Relaxed surfaces of CaGe2O5 (Pbca)

Miller indices refer to the conventional cell with roughly a = 5.3 Å, b = 9.6 Å, c = 13.3 Å. A slab's termination, or an adsorbate's site, needn't be the most stable one. Unless it was free, the lattice is the bulk crystal's, which may come from another functional.

A (001) slab (8 Ca, 16 Ge and 40 O atoms), relaxed in r2SCAN:
64
Lattice="5.3721 0 0 0 9.6194 0 0 0 26.4402" pbc="T T F"
O 1.668 4.21 7.555
O 1.018 9.019 7.555
O 2.843 1.567 7.716
O 4.287 3.69 7.72
O 5.215 6.377 7.716
O 3.771 8.499 7.72
Ca 5.223 1.496 7.926
Ca 2.835 6.305 7.926
Ge 0.178 4.752 8.336
Ge 2.508 9.562 8.336
Ge 2.761 3.157 8.763
Ge 5.297 7.966 8.763
O 1.196 2.472 9.528
O 1.49 7.282 9.528
O 2.853 4.774 9.673
O 5.206 9.584 9.673
O 2.526 0.004 10.089
O 3.891 2.438 10.095
O 0.16 4.813 10.089
O 4.167 7.247 10.095
Ge 0.066 3.131 10.842
Ge 2.62 7.94 10.842
Ge 2.821 4.707 11.4
Ge 5.237 9.516 11.4
O 0.143 1.558 11.944
O 2.543 6.368 11.944
O 1.539 3.644 11.995
O 1.147 8.454 11.995
Ca 2.632 1.501 12.079
Ca 0.054 6.311 12.079
O 4.308 4.075 12.173
O 3.75 8.885 12.173
O 1.622 0.735 14.268
O 1.064 5.544 14.268
O 4.225 1.166 14.445
Ca 5.318 3.309 14.361
O 3.833 5.975 14.445
Ca 2.74 8.119 14.361
O 2.829 3.252 14.496
O 5.229 8.061 14.496
Ge 0.135 0.103 15.04
Ge 2.551 4.913 15.04
Ge 2.752 1.679 15.598
Ge 5.306 6.489 15.598
O 1.205 2.372 16.345
O 1.481 7.182 16.345
O 5.212 4.806 16.351
O 2.846 9.616 16.351
O 0.166 0.036 16.767
O 2.52 4.845 16.767
O 3.882 2.338 16.912
O 4.176 7.147 16.912
Ge 0.075 1.653 17.677
Ge 2.611 6.463 17.677
Ge 2.864 0.058 18.104
Ge 5.194 4.867 18.104
Ca 2.537 3.314 18.514
Ca 0.149 8.124 18.514
O 1.601 1.12 18.72
O 0.157 3.242 18.724
O 1.085 5.93 18.72
O 2.529 8.052 18.724
O 4.354 0.6 18.885
O 3.704 5.41 18.885

A (130) slab (32 Ca, 64 Ge and 160 O atoms), relaxed in r2SCAN with the first 100 atoms held:
256
Lattice="13.5225 0 0 0 18.7687 0 0 0 25.4862" pbc="T T F"
O 12.237 2.653 10.645
O 10.361 8.947 10.635
O 10.509 4.591 10.749
Ge 9.149 5.841 10.733
Ge 8.622 8.889 10.694
O 3.161 9.187 10.722
Ca 7.849 12.075 10.742
O 1.285 15.481 10.711
O 12.471 17.187 10.737
Ca 7.849 2.811 10.815
O 3.747 4.54 10.835
O 12.237 12.299 10.801
Ge 9.149 15.321 10.79
Ge 8.622 18.522 10.842
O 10.361 18.547 10.763
O 12.261 7.146 10.89
O 5.71 10.825 10.914
O 8.022 16.871 11.093
O 1.261 3.57 11.64
O 12.471 9.616 11.819
O 5.5 13.295 11.843
Ge 1.861 1.918 11.891
Ge 2.387 5.119 11.943
O 5.476 8.142 11.932
O 10.509 15.901 11.898
Ca 1.087 17.629 11.918
O 3.6 1.894 11.969
O 5.71 3.254 11.996
O 8.046 4.96 12.022
Ca 1.087 8.366 11.991
O 9.923 11.253 12.011
Ge 1.861 11.551 12.039
Ge 2.387 14.599 12
O 3.747 15.85 11.984
O 7.812 0.724 12.113
O 9.923 2.085 12.14
O 9.775 6.897 12.126
Ge 11.135 8.148 12.11
Ge 11.661 11.196 12.07
O 3.6 11.494 12.098
Ca 12.435 14.381 12.119
O 5.476 17.787 12.087
Ge 11.661 2.06 12.219
Ca 12.435 5.118 12.191
O 3.014 6.846 12.211
O 8.046 14.605 12.178
Ge 11.135 17.627 12.167
O 8.022 9.452 12.266
O 1.051 13.131 12.29
O 12.261 0.409 12.47
O 5.5 5.876 13.017
O 7.812 11.922 13.196
O 1.261 15.601 13.22
Ca 5.674 1.167 13.295
O 3.161 4.2 13.346
Ge 4.9 4.225 13.267
Ge 4.374 7.426 13.319
O 1.285 10.448 13.308
O 9.775 18.207 13.275
O 1.051 5.56 13.373
O 12.237 7.266 13.399
Ca 5.674 10.672 13.367
Ge 8.622 13.502 13.447
O 10.361 13.559 13.388
Ge 4.9 13.858 13.416
Ge 4.374 16.906 13.376
O 3.014 18.156 13.361
Ge 9.149 1.165 13.544
O 1.285 1.325 13.464
O 12.471 3.031 13.49
O 10.361 4.391 13.517
O 10.509 9.204 13.502
Ge 9.149 10.454 13.487
O 3.161 13.8 13.475
Ca 7.849 16.688 13.496
Ge 8.622 4.366 13.595
Ca 7.849 7.424 13.568
O 3.747 9.153 13.588
O 12.261 11.759 13.643
O 12.237 16.912 13.554
O 5.71 15.437 13.667
O 8.022 2.715 13.846
O 1.261 8.183 14.393
Ge 1.861 6.531 14.644
O 12.471 14.229 14.572
O 5.5 17.908 14.597
O 3.747 1.694 14.737
O 10.509 1.745 14.652
Ca 1.087 3.473 14.672
O 3.6 6.507 14.723
O 5.71 7.867 14.75
Ge 2.387 9.732 14.696
O 5.476 12.755 14.685
Ca 1.087 12.979 14.744
Ge 2.387 0.443 14.753
O 5.476 3.631 14.841
O 8.046 9.573 14.775
O 9.923 15.866 14.765
Ge 1.861 16.164 14.792
O 3.6 16.107 14.852
O 8.843 5.326 6.77
O 4.233 8.798 6.85
Ca 3.758 10.956 6.935
O 9.444 0.349 6.965
O 3.652 3.846 7.004
O 9.307 9.516 6.991
O 8.429 15.131 7.013
Ca 9.8 7.397 7.075
O 3.545 13.195 7.133
Ca 9.8 16.889 7.139
O 5.426 15.578 7.202
O 4.38 18.534 7.342
O 7.5 2.689 7.521
Ca 4.891 1.974 7.627
O 5.595 6.115 7.553
O 1.234 5.725 7.799
O 1.754 10.487 7.814
O 10.684 13.674 7.822
Ca 0.729 3.544 7.876
Ge 4.756 7.634 7.927
O 8.225 12.203 7.852
Ge 8.953 13.833 7.942
O 1.03 14.912 7.937
O 1.197 1.311 7.971
Ge 8.809 1.509 7.981
Ge 8.352 4.276 7.97
O 11.918 7.873 8.01
Ge 4.466 14.304 8.016
Ge 4.757 17.023 7.987
O 11.903 17.152 7.977
O 12.165 2.591 8.131
Ge 4.366 4.901 8.106
Ge 9.191 10.726 8.159
O 13.035 12.095 8.212
Ca 1.517 12.861 8.549
O 9.623 3.026 8.698
O 3.528 15.823 8.743
Ca 12.742 0.428 8.797
Ca 12.722 9.89 8.785
O 12.313 5.079 8.904
O 3.557 6.501 8.856
O 1.267 17.698 8.936
O 10.652 11.255 8.992
Ge 11.723 12.836 9.028
Ge 1.658 16.001 9.041
Ge 1.666 6.647 9.13
Ge 2.19 0.588 9.196
O 5.352 3.825 9.174
O 9.931 6.563 9.207
O 3.266 2.122 9.303
Ge 11.702 6.712 9.268
O 5.574 8.346 9.31
O 3.716 11.271 9.253
Ge 11.384 3.591 9.359
O 1.217 8.37 9.368
Ge 2.276 9.99 9.392
O 5.369 13.572 9.361
O 9.925 16.134 9.359
Ge 11.735 16.219 9.418
O 5.783 17.288 9.44
O 8.141 0.778 9.461
O 8.135 10.123 9.523
O 7.873 4.829 9.572
O 8.575 13.977 9.779
O 12.118 14.53 9.815
O 3.344 18.278 10.146
O 5.612 1.359 10.24
O 1.192 10.89 10.529
Ge 5.012 18.502 10.524
Ge 4.396 2.843 10.58
O 7.855 7.289 10.556
Ge 4.396 12.348 10.599
O 3 13.534 10.567
O 1.145 0.85 10.707
O 1.263 5.98 10.708
Ca 5.966 5.973 10.707
Ge 4.927 9.249 10.681
Ca 5.866 15.428 10.934
Ca 12.628 9.626 14.552
O 8.024 0.305 14.778
Ca 12.728 0.312 14.779
O 7.906 5.435 14.779
Ge 11.688 15.804 14.805
Ge 11.157 3.441 14.906
O 9.761 11.52 14.92
Ge 11.157 12.705 14.887
O 1.093 17.764 14.93
Ge 11.773 6.551 14.962
O 7.953 14.163 14.957
O 12.374 4.926 15.246
O 10.105 6.775 15.341
O 5.356 10.523 15.672
O 1.814 11.077 15.708
O 1.112 1.456 15.914
O 1.38 5.506 16.025
O 12.544 7.765 16.046
O 1.374 14.93 15.964
Ge 4.623 2.693 16.127
Ge 4.973 8.834 16.069
O 3.164 8.92 16.127
O 12.13 11.482 16.126
Ge 9.037 15.063 16.094
O 7.978 16.684 16.118
O 10.027 4.163 16.183
O 10.478 13.783 16.234
O 12.335 16.707 16.177
Ge 4.941 18.341 16.218
O 12.113 2.46 16.312
Ge 8.951 5.697 16.29
O 3.17 18.491 16.28
Ge 8.419 9.052 16.446
Ge 8.428 18.407 16.356
Ge 4.962 12.218 16.458
O 3.89 13.799 16.494
O 5.552 1.205 16.582
O 8.028 7.355 16.551
O 10.318 18.553 16.63
Ca 5.98 5.857 16.689
O 10.29 9.23 16.743
Ca 5.96 15.163 16.701
O 2.861 3.258 16.788
Ca 8.278 12.192 16.937
O 6.273 12.958 17.274
Ge 2.43 14.328 17.327
Ge 11.127 1.384 17.38
O 5.404 3.694 17.355
Ge 1.591 2.009 17.517
Ge 2.048 4.776 17.505
O 7.958 4.974 17.516
O 5.141 7.901 17.509
Ge 11.518 8.03 17.499
O 7.791 10.142 17.549
Ge 11.227 10.749 17.47
Ge 2.192 11.22 17.544
O 5.156 17.181 17.476
Ca 7.49 2.741 17.61
O 1.464 12.851 17.635
Ge 11.517 17.419 17.559
O 7.996 0.56 17.687
O 3.922 11.38 17.665
O 8.516 14.566 17.672
O 12.356 0.17 17.933
Ca 11.653 4.311 17.859
O 0.739 3.595 17.965
O 11.141 6.52 18.145
Ca 3.039 8.164 18.348
O 12.187 9.476 18.284
O 10.307 11.858 18.354
Ca 3.038 17.656 18.412
O 10.413 2.438 18.482
O 2.683 5.936 18.521
O 1.668 9.922 18.473
O 2.546 15.538 18.495
Ca 10.519 14.098 18.551
O 10.994 16.256 18.636
O 2.082 0.959 18.716

A (101) slab (24 Ca, 48 Ge and 120 O atoms), relaxed in r2SCAN with the first 82 atoms held:
192
Lattice="9.6194 0 0 0 14.5505 0 0 0 29.8564" pbc="T T F"
O 1.166 5.895 11.834
O 8.069 10.437 11.816
O 4.111 12.942 11.839
Ge 0.105 9.792 11.879
Ca 3.323 10.591 11.965
O 2.455 0.404 12.091
O 1.551 3.05 12.099
Ca 6.296 3.264 12.096
O 2.355 8.36 12.361
O 7.264 0.24 12.503
Ca 3.323 5.337 12.768
O 8.069 5.551 12.765
O 7.165 8.197 12.773
Ca 6.296 12.56 12.899
O 8.453 2.706 13.03
O 5.508 10.209 13.025
O 1.551 12.714 13.048
Ge 9.515 13.359 12.985
Ge 0.105 5.976 13.254
Ge 6.51 6.539 13.262
O 3.643 2.559 13.399
Ge 3.109 13.774 13.365
O 4.834 7.285 13.482
O 9.595 0.417 13.644
O 0.698 9.997 13.559
O 4.785 14.467 13.716
O 5.508 4.887 13.801
O 0.024 7.599 13.878
Ge 7.919 1.11 13.995
O 8.453 12.325 13.961
Ge 1.701 8.345 14.098
Ge 4.914 8.908 14.106
O 6.36 2.17 14.313
O 0.698 4.675 14.335
O 3.643 12.178 14.33
Ge 4.705 1.525 14.376
Ca 1.486 2.324 14.461
O 2.355 6.687 14.587
O 3.259 9.333 14.595
Ca 8.133 9.547 14.592
O 2.455 0.094 14.858
O 7.165 6.523 14.999
Ca 1.486 11.62 15.264
O 6.36 11.834 15.261
O 7.264 14.48 15.27
Ca 8.133 4.293 15.395
O 8.921 1.942 15.522
O 3.259 4.447 15.544
Ge 4.914 5.092 15.481
O 5.976 8.989 15.526
Ge 4.705 12.26 15.75
Ge 7.919 12.823 15.758
Ge 1.701 5.507 15.861
O 1.166 8.843 15.895
O 9.595 13.568 15.979
O 4.111 1.73 16.055
O 4.834 6.7 16.14
O 0.024 6.2 16.212
O 8.921 11.171 16.298
O 4.785 13.883 16.374
O 5.976 4.058 16.458
Ge 6.51 7.394 16.491
Ge 3.109 0.078 16.595
Ge 9.515 0.641 16.603
O 1.166 3.911 16.826
O 8.069 8.454 16.809
O 4.111 10.959 16.831
Ge 0.105 7.809 16.872
Ca 3.323 8.608 16.957
O 1.551 1.066 17.091
Ca 6.296 1.28 17.089
O 2.455 12.971 17.083
O 2.355 6.377 17.354
O 7.264 12.807 17.495
Ca 3.323 3.353 17.76
O 8.069 3.567 17.758
O 7.165 6.213 17.766
Ca 6.296 10.577 17.891
O 8.453 0.722 18.023
O 5.508 8.225 18.018
O 1.551 10.73 18.04
Ge 9.515 11.375 17.977
O 8.271 0.294 6.596
O 1.243 8.964 7.636
O 1.614 0.242 7.801
Ge 9.429 0.565 7.802
O 8.006 7.194 7.85
O 5.512 9.423 7.892
Ca 6.497 14.333 7.876
O 6.088 12.171 8.019
O 4.314 2.044 8.204
Ca 3.102 6.993 8.216
O 9.441 2.239 8.319
O 8.416 4.531 8.267
O 3.276 4.65 8.395
Ge 9.481 8.132 8.357
Ge 6.77 8.352 8.519
O 8.311 9.505 8.558
O 0.833 11.588 8.59
Ge 2.929 1.048 8.669
O 5.361 6.988 8.813
Ge 5.2 10.928 8.808
Ge 7.894 3.05 9.015
Ca 1.021 4.21 8.959
Ge 1.829 10.231 9.021
O 0.794 6.716 9.142
O 3.467 11.096 9.138
O 8.763 13.963 9.056
Ge 4.413 3.623 9.225
Ca 8.189 11.642 9.322
O 3.683 14.115 9.332
O 6.156 3.868 9.447
O 7.183 1.49 9.631
O 2.521 8.727 9.762
O 2.246 2.053 9.906
Ca 7.823 5.866 10.02
Ca 1.39 13.187 10.097
O 7.035 8.113 10.266
O 6.384 13.689 10.344
O 6.1 10.824 10.363
O 8.756 3.671 10.592
O 3.291 6.471 10.589
Ge 4.962 7.139 10.557
Ge 7.965 0.113 10.707
Ge 4.747 14.211 10.777
O 9.534 0.985 10.939
Ge 1.719 7.472 10.893
O 1.252 10.778 10.932
O 3.974 3.651 11.004
O 0.069 8.289 10.965
O 4.775 1.337 11.222
O 4.809 8.758 11.167
O 8.919 13.09 11.345
O 5.886 5.954 11.506
Ge 6.519 9.385 11.525
Ge 3.09 2.079 11.614
Ge 9.56 2.535 11.679
Ge 0.059 4.082 18.178
Ge 6.53 4.538 18.242
Ge 3.101 11.783 18.331
O 3.733 0.663 18.35
O 0.701 8.078 18.511
O 4.844 5.28 18.635
O 4.811 12.41 18.69
O 5.646 2.966 18.853
O 0.085 5.632 18.918
O 8.367 10.389 18.924
O 9.55 12.878 18.891
Ge 7.901 13.695 18.964
Ge 1.654 6.504 19.149
Ge 4.872 6.956 19.08
O 6.329 0.146 19.268
O 0.864 2.946 19.264
Ge 4.657 14.028 19.299
O 3.235 7.478 19.512
O 3.52 10.343 19.494
O 2.585 13.055 19.59
Ca 1.796 0.751 19.836
Ca 8.229 7.981 19.76
O 7.374 4.564 19.95
O 7.098 12.44 20.094
O 2.436 5.127 20.225
O 3.463 2.749 20.41
O 5.936 7.052 20.524
Ca 1.43 9.525 20.534
Ge 5.207 2.994 20.631
O 6.152 10.071 20.718
O 8.826 14.451 20.715
Ge 1.725 3.567 20.841
O 0.856 7.204 20.8
Ge 7.791 10.937 20.835
Ca 8.598 2.407 20.897
Ge 4.419 10.24 21.049
O 4.258 14.18 21.044
Ge 6.691 5.569 21.187
O 8.787 9.58 21.266
O 1.308 11.663 21.299
Ge 2.85 12.816 21.337
O 6.344 1.967 21.461
O 0.178 4.378 21.537
Ge 0.139 13.036 21.5
O 1.203 2.086 21.59
Ca 6.518 14.175 21.641
O 5.306 4.573 21.653
O 3.531 8.996 21.837
Ca 3.122 6.835 21.98
O 4.107 11.745 21.964
O 1.613 13.974 22.006
Ge 0.19 6.052 22.054
O 8.005 6.375 22.055
O 8.377 12.203 22.221
O 1.349 6.323 23.26

A (010) slab (16 Ca, 32 Ge and 80 O atoms), relaxed in r2SCAN with the first 68 atoms held:
128
Lattice="5.3721 0 0 0 13.5225 0 0 0 34.1591" pbc="T T F"
O 4.251 3.014 12.22
O 1.565 3.747 12.22
O 4.251 9.775 12.32
O 1.565 10.509 12.32
Ge 2.63 9.149 12.974
Ge 5.316 11.135 12.974
O 2.534 1.285 13.124
O 5.22 5.476 13.124
Ca 0.07 1.087 13.188
Ca 2.757 5.674 13.188
O 1.145 8.022 13.508
O 3.831 12.261 13.508
O 3.742 7.812 13.976
O 1.056 12.471 13.976
Ge 5.227 8.622 14.57
Ge 2.541 11.661 14.57
O 0.126 3.161 14.699
O 2.812 3.6 14.699
O 2.56 9.923 14.65
O 5.246 10.361 14.65
Ge 2.831 1.861 14.779
Ge 0.145 4.9 14.779
O 4.316 1.051 15.373
O 1.63 5.71 15.373
O 1.541 1.261 15.841
O 4.227 5.5 15.841
Ca 2.616 7.849 16.161
O 0.152 8.046 16.225
O 2.838 12.237 16.225
Ca 5.302 12.435 16.161
Ge 0.056 2.387 16.375
Ge 2.742 4.374 16.375
O 3.807 3.014 17.03
O 1.121 3.747 17.03
O 3.807 9.775 17.129
O 1.121 10.509 17.129
Ge 0.056 9.149 17.784
Ge 2.742 11.135 17.784
O 0.152 1.285 17.934
O 2.838 5.476 17.934
Ca 2.616 1.087 17.998
Ca 5.302 5.674 17.998
O 1.541 8.022 18.318
O 4.227 12.261 18.318
O 4.316 7.812 18.786
O 1.63 12.471 18.786
Ge 2.831 8.622 19.38
Ge 0.145 11.661 19.38
O 2.56 3.161 19.509
O 5.246 3.6 19.509
O 0.126 9.923 19.46
O 2.812 10.361 19.46
Ge 5.227 1.861 19.589
Ge 2.541 4.9 19.589
O 3.742 1.051 20.183
O 1.056 5.71 20.183
O 1.145 1.261 20.651
O 3.831 5.5 20.651
Ca 0.07 7.849 20.971
O 2.534 8.046 21.035
O 5.22 12.237 21.035
Ca 2.757 12.435 20.971
Ge 2.63 2.387 21.185
Ge 5.316 4.374 21.185
O 4.251 3.014 21.839
O 1.565 3.747 21.839
O 4.251 9.775 21.939
O 1.565 10.509 21.939
O 4.747 9.708 7.14
O 2.061 10.576 7.14
Ge 0.881 9.575 8.044
Ge 3.567 10.708 8.044
O 0.206 1.324 8.335
O 2.892 5.437 8.335
O 1.653 8.04 8.478
O 4.339 12.244 8.478
Ca 2.459 0.999 8.58
Ca 5.145 5.763 8.58
O 4.455 7.673 9.415
O 1.769 12.611 9.415
O 3.091 10.098 9.615
O 0.405 10.186 9.615
Ge 2.927 8.351 9.738
Ge 0.241 11.932 9.738
Ge 5.242 1.864 9.918
O 2.563 3.138 9.851
O 5.249 3.623 9.851
Ge 2.556 4.898 9.918
O 3.755 1.062 10.587
O 1.069 5.699 10.587
O 1.131 1.309 11.081
O 3.817 5.452 11.081
O 2.447 8.026 11.413
O 5.133 12.258 11.413
Ca 0.024 7.667 11.499
Ca 2.71 12.617 11.499
Ge 2.632 2.407 11.556
Ge 5.318 4.355 11.556
Ge 2.632 9.168 22.603
Ge 5.318 11.116 22.603
Ca 0.024 0.905 22.66
O 2.447 1.264 22.746
O 5.133 5.497 22.746
Ca 2.71 5.856 22.66
O 1.131 8.071 23.078
O 3.817 12.213 23.078
O 3.755 7.823 23.572
O 1.069 12.461 23.572
Ge 5.242 8.625 24.242
Ge 2.556 11.659 24.242
O 2.563 9.899 24.309
O 5.249 10.385 24.309
Ge 2.927 1.59 24.422
Ge 0.241 5.171 24.422
O 3.091 3.336 24.544
O 0.405 3.425 24.544
O 4.455 0.912 24.745
O 1.769 5.849 24.745
Ca 2.459 7.76 25.579
Ca 5.145 12.524 25.579
O 1.653 1.279 25.681
O 4.339 5.482 25.681
O 0.206 8.085 25.825
O 2.892 12.199 25.825
Ge 0.881 2.814 26.115
Ge 3.567 3.947 26.115
O 4.747 2.946 27.019
O 2.061 3.815 27.019

A (131) slab (32 Ca, 64 Ge and 160 O atoms), relaxed in r2SCAN with the first 100 atoms held:
256
Lattice="14.5505 0 0 -5.9501 17.8006 0 0 0 25.723" pbc="T T F"
O 8.507 0.388 10.834
O 4.217 13.669 10.878
Ge -2.856 16.937 10.926
Ge 0.078 8.124 10.982
Ge -1.343 14.068 10.98
O 1.913 0.562 11.064
Ge 9.377 1.998 11.09
O 10.209 3.824 11.072
Ge 1.525 5.394 11.126
Ge 6.361 10.985 11.146
Ca 3.264 2.616 11.233
Ge 8.908 5.054 11.157
Ca 0.341 11.406 11.162
Ge 5.826 14.181 11.302
Ca 8.608 8.313 11.359
O 8.358 16.62 11.358
Ca 5.58 17.324 11.429
O 4.887 4.477 11.491
O 1.73 7.128 11.534
Ca 9.637 12.082 11.596
Ca 12.56 3.292 11.666
O 6.859 12.786 11.667
Ge 9.392 15.224 11.723
Ca 3.353 8.989 11.792
Ca 6.276 0.199 11.863
Ge 0.256 0.62 11.879
Ge 5.092 6.211 11.899
Ge 12.26 6.55 11.869
Ge -2.76 9.607 11.935
Ge 6.539 3.481 12.043
O 10.959 7.781 11.953
O 4.704 11.042 11.961
Ge 2.01 15.337 12.045
Ge 3.523 12.468 12.099
O -3.55 15.736 12.147
O 6.7 6.809 12.188
O -1.89 11.216 12.191
O 1.928 13.569 12.171
O 0.24 2.435 12.267
O 8.197 2.717 12.33
O -0.668 7.032 12.273
O 3.633 15.906 12.314
O 0.576 9.347 12.403
O 2.17 4.446 12.485
O 10.437 1.423 12.573
O -0.917 13.584 12.637
O -2.025 17.68 12.594
O 7.35 10.561 12.726
O 6.03 15.273 12.709
O 8.989 5.675 12.817
O 10.195 10.13 12.906
O 13.154 0.532 13.014
O 11.834 5.245 12.997
O 5.551 2.221 13.086
O 8.747 14.383 13.15
O 0.709 15.926 13.128
O 2.463 11.359 13.238
O 4.058 6.459 13.32
O 5.301 8.773 13.45
O -3.563 13.089 13.393
O -4.949 17.7 13.409
O 6.523 4.589 13.532
O -2.067 8.996 13.535
O 4.394 13.371 13.456
O 8.184 0.07 13.576
O 2.706 2.236 13.552
Ge 1.11 3.337 13.624
Ge 2.624 0.468 13.678
Ge -1.906 12.324 13.68
O -0.07 4.763 13.762
Ge 7.394 6.199 13.788
O 8.225 8.025 13.77
Ge -0.458 9.595 13.824
Ge 4.378 15.186 13.844
Ca 1.28 6.817 13.931
Ge 6.924 9.255 13.854
Ca -1.643 15.607 13.86
Ge 9.792 0.581 14
O 12.325 3.02 14.056
Ca 9.547 3.724 14.127
Ca 6.624 12.514 14.056
O 2.904 8.678 14.189
O -0.254 11.329 14.232
Ca 7.654 16.282 14.294
Ge 13.359 1.624 14.421
Ca 10.577 7.492 14.364
O 4.876 16.986 14.365
Ca 1.37 13.189 14.49
Ca 4.293 4.399 14.561
Ge 12.823 4.82 14.577
Ge 3.108 10.412 14.597
Ge 10.277 10.751 14.566
Ge 9.807 13.808 14.633
Ge 5.976 1.738 14.743
Ge 4.556 7.682 14.741
O 8.975 11.982 14.651
O 2.72 15.243 14.659
O 0.417 2.136 14.845
Ge 1.54 16.669 14.797
O -3.873 15.417 14.889
O 2.704 0.231 7.129
O 0.594 9.161 7.076
O 9.039 5.911 7.423
O 0.369 12.145 7.607
O 14.036 0.833 7.712
Ca -5.106 16.858 7.738
O 3.298 3.156 7.827
O 0.77 5.114 7.84
O 11.088 9.48 7.78
O 4.262 14.158 7.803
O 9.507 14.628 7.82
O 5.753 16.893 7.815
O -1.867 6.089 7.859
Ca 1.78 7.363 7.858
O 5.839 9.061 7.928
O 2.728 11.223 7.901
O 8.966 0.195 7.951
O 6.132 3.051 8.013
O 3.903 6.757 7.96
Ge 1.077 10.496 8.043
O -2.088 14.077 7.953
Ca -1.578 8.403 8.11
O 1.262 15.867 8.067
Ge 2.965 1.419 8.285
Ge -1.096 12.715 8.414
Ca -0.943 16.527 8.364
Ge 1.865 3.978 8.501
Ca 10.775 4.981 8.507
Ge 8.175 6.805 8.548
Ca 2.159 13.9 8.641
Ge 5.119 15.37 8.573
Ge 10.521 0.154 8.677
O 10.188 12.284 8.688
Ca 7.989 13.201 8.729
O 8.455 8.56 8.847
O 13.108 3.503 8.911
Ca 5.137 4.753 8.866
O 6.449 6.647 8.894
Ge 4.894 7.811 8.917
Ge -3.51 10.745 8.896
O -1.746 11.202 8.936
Ge -0.594 1.938 8.971
Ge 7.071 9.638 9.018
Ge -3.791 14.174 8.992
O 6.5 0.373 9.106
O 1.307 2.364 9.062
Ge -0.853 5.387 9.098
Ge 6.918 2.146 9.203
Ge 1.989 17.091 9.209
Ge 3.747 10.912 9.321
O 5.425 11.409 9.42
O -3.481 16.067 9.392
O 8.599 2.594 9.485
O 0.075 7.126 9.452
O 3.635 9.143 9.45
O 3.881 0.749 9.62
O 0.839 9.814 9.682
O 6.431 14.807 9.71
O 4.185 16.421 9.701
O 7.83 11.089 9.785
O 10.973 1.305 9.908
O 2.684 4.745 9.883
O -0.157 13.334 9.865
O 9.215 6.392 10.048
O 12.252 5.633 10.366
O -2.849 13.439 10.423
O 9.274 14.063 10.421
O 13.606 1.192 10.528
O 0.084 4.669 10.523
O 1.491 15.798 10.47
O 4.428 7.171 10.617
O 6.431 9.204 10.644
O 10.64 10.22 10.555
O 2.672 11.645 10.554
O 5.969 2.295 10.743
O -1.547 8.908 10.661
O 7.285 4.602 10.756
O -1.25 15.879 10.76
O -2.651 11.203 14.967
O -1.336 13.511 14.98
O -0.066 17.727 14.963
O -1.797 6.601 15.079
O 6.181 6.898 15.062
O 0.205 8.634 15.106
O 1.962 4.16 15.169
O 8.544 5.586 15.168
O 4.55 11.137 15.2
O 5.578 14.614 15.195
O 3.143 0.008 15.253
O 9.91 1.742 15.301
O 7.483 2.366 15.3
O 6.932 10.173 15.356
O 9.969 9.414 15.675
O 1.95 11.061 15.84
O 8.211 14.501 15.815
O 4.791 2.471 15.858
O 11.354 4.717 15.938
O 12.753 0.999 16.013
O 3.795 5.991 16.041
O -5.501 17.185 16.022
O 0.753 15.056 16.103
O -3.966 13.211 16.238
O -0.791 4.396 16.303
O 0.999 6.663 16.273
O 4.558 8.68 16.271
O 2.164 17.54 16.331
Ge 0.887 4.894 16.401
Ge -2.285 13.659 16.52
Ge -3.305 16.515 16.514
Ge 5.487 10.419 16.625
O -1.867 15.432 16.617
Ge 8.424 1.632 16.731
Ge 12.113 6.167 16.705
O 3.327 13.442 16.661
O 6.379 4.603 16.787
Ge 8.144 5.061 16.827
Ge -0.261 7.995 16.806
O -1.816 9.158 16.829
O 6.076 12.303 16.811
Ge 5.227 13.867 16.752
O 10.729 7.246 16.876
Ca -0.503 11.053 16.857
Ca 11.195 2.605 16.994
O 8.996 3.522 17.035
Ge 8.664 15.652 17.046
Ge 14.066 0.435 17.15
Ca 2.475 1.905 17.082
Ge 11.009 9 17.175
Ca 8.409 10.824 17.216
Ge 2.768 11.827 17.222
Ge 5.729 3.091 17.309
Ge 1.669 14.387 17.438
Ca -0.373 17.079 17.359
Ca 6.211 7.402 17.613
Ge 3.556 5.31 17.68
O -1.499 12.754 17.71
O -2.579 17.739 17.656
O 6.722 1.729 17.77
O 1.905 4.582 17.822
O -1.205 6.744 17.795
O 0.731 9.048 17.762
O -4.332 15.61 17.772
O 9.677 1.178 17.903
O 0.372 1.648 17.92
O 8.096 6.325 17.943
Ca 2.854 8.443 17.865
O 6.501 9.717 17.864
O 3.863 10.691 17.883
O 1.335 12.649 17.896
O 7.481 16.713 17.908
O 5.148 14.973 18.011
Ca 3.789 16.748 17.985
O 4.264 3.66 18.116
O 10.145 9.895 18.3
O 4.04 6.644 18.647
O 1.93 15.575 18.594
